Relaxed point defects in V2Mo2C3 (C2/m)

Each is one defect in a periodic cell, named by the atoms that it adds and removes. Nearby atoms may have rearranged, and its site needn't be the most stable one. Unless it was free, the lattice is the bulk crystal's, which may come from another functional.

Ag in place of one Mo atom (AgC30Mo19V20), relaxed in r2SCAN:
70
Lattice="-9.7549 0 -0.0154 -4.0446 7.4287 -5.1137 -4.0446 -7.4287 -5.1137" pbc="T T T"
V -14.311 0.001 -9.654
C -15.553 -1.499 -9.011
C -10.716 0.002 -9.005
C -15.552 1.503 -9.011
Mo -12.015 -1.493 -8.358
Mo -12.016 1.497 -8.358
Ag -7.548 0.003 -8.121
Mo -14.722 -4.452 -7.026
Mo -9.867 -2.979 -7.011
Mo -14.713 -1.474 -7.023
Mo -9.982 0.002 -6.967
Mo -14.714 1.478 -7.023
Mo -9.867 2.983 -7.011
Mo -14.722 4.456 -7.026
C -11.151 -4.459 -6.359
C -6.27 -2.948 -6.359
C -6.27 2.953 -6.359
C -11.15 4.463 -6.36
C -11.182 -1.506 -6.347
C -6.222 0.002 -6.303
C -11.182 1.51 -6.347
V -12.451 -5.959 -5.683
V -7.577 -4.443 -5.685
V -12.47 -2.962 -5.701
V -12.463 0.002 -5.691
V -12.47 2.966 -5.701
V -7.577 4.447 -5.686
V -12.451 5.963 -5.684
V -7.547 -1.474 -5.636
V -7.547 1.478 -5.636
C -8.904 -5.93 -5.128
C -13.792 -4.473 -5.122
C -8.904 -2.954 -5.131
C -4.035 -1.489 -5.102
C -8.924 0.002 -5.13
C -4.035 1.492 -5.102
C -8.905 2.958 -5.131
C -13.792 4.477 -5.122
C -8.904 5.934 -5.128
V -5.386 -5.957 -4.615
V -10.232 -4.432 -4.574
V -10.247 -1.496 -4.554
V -10.247 1.5 -4.554
V -5.38 2.983 -4.55
V -10.232 4.437 -4.575
V -5.385 5.961 -4.615
V -5.38 -2.979 -4.55
V -5.336 0.002 -4.511
C -6.675 -4.449 -3.887
C -11.556 -2.965 -3.897
C -6.665 -1.486 -3.872
C -11.566 0.002 -3.915
C -6.665 1.49 -3.872
C -11.556 2.969 -3.897
C -6.675 4.452 -3.887
Mo -3.038 -4.47 -3.244
Mo -7.981 -2.961 -3.214
Mo -3.098 -1.476 -3.22
Mo -7.989 0.002 -3.221
Mo -3.098 1.48 -3.22
Mo -7.981 2.965 -3.214
Mo -3.037 4.475 -3.244
Mo -10.711 0.002 -1.96
Mo -5.809 -1.478 -1.9
Mo -5.809 1.482 -1.9
C -2.242 -1.494 -1.251
C -2.242 1.498 -1.251
C -7.112 0.002 -1.233
V -3.552 0.002 -0.581
C -9.773 0.002 -0.086
